Relaxed surfaces of MnGa2 (P4/mmm)

Miller indices refer to the conventional cell with roughly a = 2.9 Å, c = 5.7 Å. A slab's termination, or an adsorbate's site, needn't be the most stable one. Unless it was free, the lattice is the bulk crystal's, which may come from another functional.

A (105) slab (40 Ga and 20 Mn atoms), relaxed in r2SCAN:
60
Lattice="2.8388 0 0 0 30.7945 0 0 0 28.4844" pbc="T T F"
Ga 1.419 28.71 7.305
Ga 1.419 26.01 8.234
Mn 0 30.607 8.232
Ga 1.419 23.44 9.295
Ga 1.419 1.667 9.388
Mn 0 27.897 9.368
Ga 1.419 8.009 9.793
Mn 0 10.091 10.239
Ga 1.419 20.898 10.399
Mn 0 25.375 10.386
Ga 1.419 29.866 10.383
Ga 1.419 5.422 10.714
Ga 1.419 11.954 11.393
Ga 1.419 18.397 11.538
Mn 0 22.854 11.456
Ga 1.419 27.332 11.494
Ga 1.419 2.851 11.596
Mn 0 7.253 11.927
Ga 1.419 9.344 12.421
Ga 1.419 0.236 12.614
Ga 1.419 15.914 12.597
Mn 0 20.35 12.565
Ga 1.419 24.816 12.557
Mn 0 4.702 12.853
Ga 1.419 13.378 13.46
Ga 1.419 22.308 13.638
Mn 0 17.815 13.707
Mn 0 2.151 13.765
Ga 1.419 28.418 13.753
Ga 1.419 6.618 14.027
Ga 1.419 10.787 14.454
Mn 0 15.254 14.719
Ga 1.419 19.781 14.732
Ga 1.419 25.891 14.847
Mn 0 30.384 14.778
Ga 1.419 4.027 15.023
Mn 0 12.703 15.629
Ga 1.419 1.491 15.887
Ga 1.419 17.168 15.87
Ga 1.419 23.383 15.928
Mn 0 27.849 15.921
Ga 1.419 8.06 16.061
Mn 0 10.151 16.554
Ga 1.419 14.553 16.887
Ga 1.419 29.803 16.947
Ga 1.419 20.866 16.992
Mn 0 25.345 17.029
Ga 1.419 5.45 17.09
Ga 1.419 11.982 17.768
Ga 1.419 18.333 18.102
Mn 0 22.823 18.099
Ga 1.419 27.301 18.087
Mn 0 7.314 18.244
Ga 1.419 9.397 18.689
Ga 1.419 15.737 19.095
Mn 0 20.302 19.117
Ga 1.419 24.758 19.191
Mn 0 17.591 20.253
Ga 1.419 22.188 20.251
Ga 1.419 19.488 21.18

A (203) slab (20 Ga and 10 Mn atoms), relaxed in r2SCAN:
30
Lattice="2.8388 0 0 0 14.6607 0 0 0 24.9703" pbc="T T F"
Ga 1.419 0.511 7.365
Mn 0 12.986 7.361
Ga 1.419 10.876 7.528
Ga 1.419 7.052 8.383
Ga 1.419 2.726 8.508
Mn 0 4.877 8.481
Ga 1.419 13.522 9.578
Ga 1.419 9.16 9.689
Mn 0 11.356 9.724
Ga 1.419 5.416 10.674
Ga 1.419 1.027 10.815
Mn 0 3.22 10.787
Ga 1.419 11.907 11.849
Mn 0 9.705 11.92
Ga 1.419 7.502 12.014
Ga 1.419 3.77 12.956
Mn 0 1.567 13.05
Ga 1.419 14.026 13.121
Mn 0 8.052 14.183
Ga 1.419 10.245 14.156
Ga 1.419 5.856 14.297
Mn 0 14.577 15.246
Ga 1.419 2.112 15.282
Ga 1.419 12.411 15.392
Mn 0 6.395 16.489
Ga 1.419 8.546 16.462
Ga 1.419 4.219 16.588
Ga 1.419 0.396 17.442
Ga 1.419 10.761 17.605
Mn 0 12.947 17.609

A (205) slab (24 Ga and 12 Mn atoms), relaxed in r2SCAN:
36
Lattice="2.8388 0 0 0 18.544 0 0 0 25.1606" pbc="T T F"
Ga 1.419 16.471 7.232
Mn 0 18.539 7.636
Ga 1.419 2.114 8.156
Mn 0 8.163 8.306
Ga 1.419 6.057 8.435
Ga 1.419 10.264 8.876
Ga 1.419 14.209 8.917
Mn 0 16.318 9.457
Ga 1.419 18.483 9.891
Ga 1.419 3.813 9.994
Ga 1.419 8.052 10.616
Ga 1.419 12.074 10.586
Mn 0 5.899 10.673
Mn 0 14.212 11.161
Ga 1.419 1.627 11.743
Ga 1.419 16.365 11.659
Mn 0 3.769 12.299
Ga 1.419 9.897 12.3
Ga 1.419 5.968 12.86
Mn 0 12.095 12.862
Ga 1.419 14.238 13.418
Ga 1.419 18.044 13.501
Mn 0 1.652 13.999
Ga 1.419 7.813 14.545
Mn 0 9.966 14.488
Ga 1.419 3.791 14.574
Ga 1.419 12.051 15.167
Ga 1.419 15.926 15.269
Mn 0 18.091 15.704
Ga 1.419 1.656 16.243
Ga 1.419 5.601 16.285
Ga 1.419 9.808 16.726
Mn 0 7.701 16.855
Ga 1.419 13.751 17.005
Mn 0 15.87 17.525
Ga 1.419 17.938 17.929

A (103) slab (28 Ga and 14 Mn atoms), relaxed in r2SCAN:
42
Lattice="2.8388 0 0 0 20.7973 0 0 0 26.8994" pbc="T T F"
Ga 1.419 18.707 7.284
Mn 0 20.736 7.885
Ga 1.419 2.011 8.583
Ga 1.419 16.315 8.735
Ga 1.419 5.891 9.179
Mn 0 8.005 9.231
Mn 0 18.372 9.497
Ga 1.419 10.061 9.97
Ga 1.419 20.49 10.123
Ga 1.419 14.032 10.295
Ga 1.419 3.551 10.56
Mn 0 16.125 10.97
Mn 0 5.581 11.406
Ga 1.419 7.724 11.523
Ga 1.419 18.248 11.696
Ga 1.419 11.778 11.779
Ga 1.419 1.214 12.115
Mn 0 13.869 12.522
Mn 0 3.305 12.85
Ga 1.419 15.966 13.195
Ga 1.419 9.468 13.312
Ga 1.419 5.452 13.588
Ga 1.419 19.752 13.704
Mn 0 11.616 14.049
Mn 0 1.052 14.377
Ga 1.419 13.707 14.785
Ga 1.419 3.143 15.12
Ga 1.419 17.471 15.204
Ga 1.419 7.197 15.376
Mn 0 9.34 15.493
Mn 0 19.593 15.93
Ga 1.419 11.37 16.339
Ga 1.419 0.889 16.604
Ga 1.419 15.228 16.777
Ga 1.419 4.86 16.929
Mn 0 17.346 17.402
Mn 0 6.916 17.668
Ga 1.419 9.03 17.72
Ga 1.419 19.403 18.165
Ga 1.419 12.91 18.316
Mn 0 14.981 19.014
Ga 1.419 17.011 19.615

A (103) slab (44 Ga and 22 Mn atoms), relaxed in r2SCAN:
66
Lattice="2.8388 0 0 0 20.7973 0 0 0 33.415" pbc="T T F"
Ga 1.419 18.487 7.337
Mn 0 20.537 7.847
Ga 1.419 1.838 8.46
Ga 1.419 5.93 8.858
Ga 1.419 16.175 8.859
Mn 0 7.978 9.383
Mn 0 18.253 9.569
Ga 1.419 10.05 10.051
Ga 1.419 20.385 10.1
Ga 1.419 3.545 10.287
Ga 1.419 13.946 10.424
Mn 0 5.62 11.067
Mn 0 16.051 11.105
Ga 1.419 7.739 11.645
Ga 1.419 18.186 11.771
Ga 1.419 11.692 11.926
Ga 1.419 1.197 12.002
Mn 0 3.348 12.583
Mn 0 13.809 12.655
Ga 1.419 5.483 13.27
Ga 1.419 15.924 13.348
Ga 1.419 9.356 13.552
Ga 1.419 19.71 13.736
Mn 0 11.516 14.182
Mn 0 1.074 14.261
Ga 1.419 3.219 14.853
Ga 1.419 13.643 14.909
Ga 1.419 7.023 15.231
Ga 1.419 17.401 15.371
Mn 0 9.185 15.794
Mn 0 19.57 15.958
Ga 1.419 11.322 16.448
Ga 1.419 0.946 16.526
Ga 1.419 4.675 16.889
Ga 1.419 15.096 16.968
Mn 0 6.848 17.457
Mn 0 17.233 17.621
Ga 1.419 9.017 18.044
Ga 1.419 19.396 18.184
Ga 1.419 12.776 18.506
Ga 1.419 2.402 18.562
Mn 0 4.547 19.154
Mn 0 14.902 19.233
Ga 1.419 6.708 19.679
Ga 1.419 17.062 19.863
Ga 1.419 0.138 20.144
Ga 1.419 10.494 20.068
Mn 0 2.273 20.832
Mn 0 12.61 20.76
Ga 1.419 4.424 21.413
Ga 1.419 14.726 21.489
Ga 1.419 8.233 21.645
Ga 1.419 18.679 21.77
Mn 0 0.001 22.347
Mn 0 10.367 22.31
Ga 1.419 12.472 22.991
Ga 1.419 2.076 23.128
Ga 1.419 6.033 23.315
Ga 1.419 16.368 23.364
Mn 0 8.165 23.846
Mn 0 18.44 24.032
Ga 1.419 10.243 24.556
Ga 1.419 20.488 24.557
Ga 1.419 3.782 24.955
Mn 0 5.881 25.568
Ga 1.419 7.931 26.078

A (104) slab (32 Ga and 16 Mn atoms), relaxed in r2SCAN:
48
Lattice="2.8388 0 0 0 25.655 0 0 0 27.92" pbc="T T F"
Ga 1.419 24.374 7.634
Mn 0 0.6 8.598
Ga 1.419 21.958 8.601
Ga 1.419 2.667 9.225
Ga 1.419 19.361 9.393
Mn 0 23.824 9.902
Ga 1.419 16.65 10.262
Ga 1.419 4.911 10.355
Mn 0 21.206 10.683
Ga 1.419 0.199 10.841
Mn 0 6.947 11.021
Ga 1.419 13.88 11.405
Mn 0 18.552 11.444
Ga 1.419 9.079 11.564
Ga 1.419 2.698 12.01
Ga 1.419 23.079 11.96
Mn 0 15.902 12.336
Ga 1.419 20.41 12.747
Mn 0 4.755 12.789
Ga 1.419 11.244 12.797
Ga 1.419 6.86 13.319
Ga 1.419 0.509 13.448
Mn 0 13.314 13.54
Ga 1.419 17.819 13.529
Mn 0 2.55 14.38
Ga 1.419 23.7 14.391
Ga 1.419 15.355 14.472
Ga 1.419 9.005 14.601
Ga 1.419 4.621 15.123
Mn 0 11.11 15.13
Ga 1.419 21.11 15.173
Mn 0 25.618 15.584
Ga 1.419 13.167 15.91
Ga 1.419 18.441 15.96
Ga 1.419 6.786 16.356
Ga 1.419 1.985 16.514
Mn 0 22.968 16.476
Mn 0 8.918 16.899
Ga 1.419 15.666 17.079
Mn 0 20.314 17.237
Ga 1.419 10.954 17.565
Ga 1.419 24.87 17.657
Mn 0 17.696 18.017
Ga 1.419 22.16 18.527
Ga 1.419 13.198 18.694
Mn 0 15.265 19.321
Ga 1.419 19.562 19.319
Ga 1.419 17.146 20.286

A (104) slab (48 Ga and 24 Mn atoms), relaxed in r2SCAN:
72
Lattice="2.8388 0 0 0 25.655 0 0 0 33.2019" pbc="T T F"
Ga 1.419 24.891 7.991
Ga 1.419 3.374 8.394
Ga 1.419 21.018 8.72
Mn 0 1.243 9.144
Mn 0 23.062 9.441
Ga 1.419 5.625 9.508
Ga 1.419 18.623 9.974
Mn 0 7.519 10.488
Ga 1.419 25.06 10.57
Mn 0 20.605 10.962
Ga 1.419 2.734 11.053
Ga 1.419 16.199 11.125
Ga 1.419 9.504 11.46
Ga 1.419 22.668 11.75
Mn 0 4.932 11.774
Mn 0 18.176 12.172
Ga 1.419 13.73 12.267
Ga 1.419 7.011 12.695
Ga 1.419 0.487 12.781
Ga 1.419 20.196 13.157
Mn 0 2.603 13.31
Ga 1.419 11.155 13.342
Mn 0 15.717 13.299
Ga 1.419 4.66 14.042
Ga 1.419 23.703 14.063
Mn 0 13.16 14.394
Ga 1.419 17.694 14.368
Ga 1.419 8.573 14.681
Mn 0 0.142 14.935
Ga 1.419 21.283 15.415
Ga 1.419 2.274 15.536
Ga 1.419 15.142 15.475
Mn 0 10.63 15.569
Ga 1.419 6.043 16.096
Mn 0 23.338 16.288
Ga 1.419 12.639 16.582
Ga 1.419 18.83 16.62
Mn 0 8.131 16.913
Ga 1.419 25.425 17.106
Mn 0 20.838 17.633
Ga 1.419 3.539 17.666
Ga 1.419 16.326 17.727
Ga 1.419 10.185 17.787
Mn 0 5.671 18.267
Ga 1.419 22.895 18.521
Ga 1.419 13.774 18.834
Mn 0 18.309 18.808
Ga 1.419 7.765 19.139
Ga 1.419 1.153 19.159
Mn 0 3.21 19.892
Mn 0 15.751 19.902
Ga 1.419 20.313 19.86
Ga 1.419 11.272 20.045
Ga 1.419 5.326 20.421
Ga 1.419 24.457 20.507
Ga 1.419 17.738 20.935
Mn 0 13.292 21.03
Mn 0 0.881 21.428
Ga 1.419 8.8 21.452
Ga 1.419 21.964 21.742
Ga 1.419 3.079 22.149
Ga 1.419 15.27 22.077
Mn 0 10.864 22.24
Ga 1.419 6.408 22.632
Mn 0 23.949 22.714
Ga 1.419 12.845 23.228
Ga 1.419 0.188 23.694
Mn 0 8.406 23.761
Mn 0 4.57 24.058
Ga 1.419 10.45 24.482
Ga 1.419 2.439 24.808
Ga 1.419 6.577 25.211

A (103) slab (28 Ga and 14 Mn atoms), relaxed in r2SCAN:
42
Lattice="2.8388 0 0 0 20.7973 0 0 0 25.2705" pbc="T T F"
Ga 1.419 8.189 7.275
Ga 1.419 18.588 7.275
Mn 0 10.236 7.813
Mn 0 20.635 7.813
Ga 1.419 1.934 8.446
Ga 1.419 12.332 8.446
Ga 1.419 5.848 8.824
Ga 1.419 16.247 8.824
Mn 0 7.932 9.495
Mn 0 18.331 9.495
Ga 1.419 10.055 10.071
Ga 1.419 20.454 10.071
Ga 1.419 3.576 10.337
Ga 1.419 13.975 10.337
Mn 0 5.679 11.062
Mn 0 16.078 11.062
Ga 1.419 7.804 11.696
Ga 1.419 18.203 11.696
Ga 1.419 1.305 11.959
Ga 1.419 11.704 11.959
Mn 0 3.424 12.635
Mn 0 13.822 12.635
Ga 1.419 5.542 13.311
Ga 1.419 15.94 13.311
Ga 1.419 9.442 13.574
Ga 1.419 19.841 13.574
Mn 0 1.168 14.208
Mn 0 11.567 14.208
Ga 1.419 3.271 14.934
Ga 1.419 13.669 14.934
Ga 1.419 7.191 15.199
Ga 1.419 17.589 15.199
Mn 0 9.314 15.776
Mn 0 19.712 15.776
Ga 1.419 0.999 16.447
Ga 1.419 11.398 16.447
Ga 1.419 4.914 16.825
Ga 1.419 15.312 16.825
Mn 0 7.01 17.458
Mn 0 17.408 17.458
Ga 1.419 9.056 17.995
Ga 1.419 19.455 17.995

A (205) slab (24 Ga and 12 Mn atoms), relaxed in r2SCAN:
36
Lattice="2.8388 0 0 0 18.544 0 0 0 26.9874" pbc="T T F"
Ga 1.419 16.344 7.251
Mn 0 18.417 7.662
Ga 1.419 1.989 8.205
Ga 1.419 14.119 8.939
Mn 0 16.242 9.491
Ga 1.419 3.795 9.931
Ga 1.419 18.396 9.914
Mn 0 5.864 10.506
Ga 1.419 12.031 10.731
Ga 1.419 7.981 10.969
Mn 0 14.174 11.182
Ga 1.419 1.589 11.717
Ga 1.419 16.34 11.696
Mn 0 3.699 12.282
Ga 1.419 9.968 12.436
Ga 1.419 5.827 12.781
Mn 0 12.096 12.976
Ga 1.419 14.231 13.429
Ga 1.419 18.005 13.559
Mn 0 1.595 14.011
Ga 1.419 7.865 14.207
Ga 1.419 3.724 14.552
Mn 0 9.993 14.706
Ga 1.419 12.103 15.271
Ga 1.419 15.895 15.291
Mn 0 18.062 15.805
Ga 1.419 5.711 16.018
Ga 1.419 1.66 16.256
Mn 0 7.828 16.482
Ga 1.419 9.897 17.057
Ga 1.419 13.839 17.073
Mn 0 15.993 17.496
Ga 1.419 18.117 18.049
Ga 1.419 11.704 18.782
Mn 0 13.819 19.325
Ga 1.419 15.892 19.737

A (205) slab (36 Ga and 18 Mn atoms), relaxed in r2SCAN:
54
Lattice="2.8388 0 0 0 18.544 0 0 0 32.468" pbc="T T F"
Ga 1.419 16.222 7.345
Mn 0 18.312 7.708
Ga 1.419 1.903 8.189
Ga 1.419 14.062 9.05
Mn 0 16.187 9.599
Ga 1.419 3.798 9.816
Ga 1.419 18.342 9.965
Mn 0 5.916 10.305
Ga 1.419 8.047 10.797
Ga 1.419 11.971 10.793
Mn 0 14.126 11.303
Ga 1.419 1.595 11.687
Ga 1.419 16.305 11.8
Mn 0 3.748 12.137
Ga 1.419 9.862 12.491
Ga 1.419 5.902 12.582
Mn 0 12.031 13.025
Ga 1.419 14.194 13.559
Ga 1.419 17.968 13.654
Mn 0 1.617 13.974
Ga 1.419 7.675 14.332
Ga 1.419 3.805 14.38
Mn 0 9.87 14.749
Ga 1.419 12.037 15.281
Ga 1.419 15.842 15.454
Mn 0 18.033 15.9
Ga 1.419 1.693 16.238
Ga 1.419 5.48 16.229
Mn 0 7.685 16.568
Ga 1.419 9.875 17.014
Ga 1.419 13.68 17.187
Mn 0 15.847 17.719
Ga 1.419 3.368 18.088
Ga 1.419 18.042 18.136
Mn 0 5.557 18.494
Ga 1.419 7.749 18.814
Ga 1.419 11.523 18.909
Mn 0 13.686 19.443
Ga 1.419 1.271 19.887
Ga 1.419 15.855 19.978
Mn 0 3.425 20.332
Ga 1.419 9.412 20.668
Ga 1.419 5.578 20.781
Mn 0 11.591 21.165
Ga 1.419 13.746 21.675
Ga 1.419 17.67 21.671
Mn 0 1.257 22.164
Ga 1.419 7.375 22.503
Ga 1.419 3.376 22.653
Mn 0 9.53 22.869
Ga 1.419 11.655 23.418
Ga 1.419 5.271 24.279
Mn 0 7.405 24.76
Ga 1.419 9.495 25.123

A (104) slab (32 Ga and 16 Mn atoms), relaxed in r2SCAN with the first 28 atoms held:
48
Lattice="2.8388 0 0 0 25.655 0 0 0 29.2404" pbc="T T F"
Ga 1.419 22.694 11.537
Mn 0 5.288 11.979
Mn 0 18.116 11.979
Ga 1.419 0.711 12.422
Ga 1.419 13.538 12.422
Ga 1.419 7.353 12.857
Ga 1.419 20.181 12.857
Mn 0 2.775 13.3
Mn 0 15.603 13.3
Ga 1.419 11.025 13.742
Ga 1.419 23.853 13.742
Ga 1.419 4.84 14.178
Ga 1.419 17.668 14.178
Mn 0 0.262 14.62
Mn 0 13.09 14.62
Ga 1.419 8.512 15.063
Ga 1.419 21.34 15.063
Ga 1.419 2.327 15.498
Ga 1.419 15.155 15.498
Mn 0 10.577 15.941
Mn 0 23.404 15.941
Ga 1.419 5.999 16.383
Ga 1.419 18.827 16.383
Ga 1.419 12.642 16.819
Ga 1.419 25.469 16.819
Mn 0 8.064 17.261
Mn 0 20.891 17.261
Ga 1.419 16.314 17.704
Ga 1.419 23.636 7.247
Mn 0 25.604 8.03
Ga 1.419 21.014 8.457
Ga 1.419 1.89 9.006
Mn 0 23.023 9.371
Ga 1.419 18.542 9.787
Ga 1.419 25.079 10.235
Mn 0 20.599 10.662
Ga 1.419 3.312 11.056
Ga 1.419 16.057 11.123
Ga 1.419 22.95 18.117
Ga 1.419 10.04 18.184
Mn 0 18.408 18.578
Ga 1.419 13.928 19.005
Ga 1.419 20.465 19.453
Mn 0 15.984 19.87
Ga 1.419 11.463 20.234
Ga 1.419 17.993 20.784
Mn 0 13.404 21.21
Ga 1.419 15.371 21.994
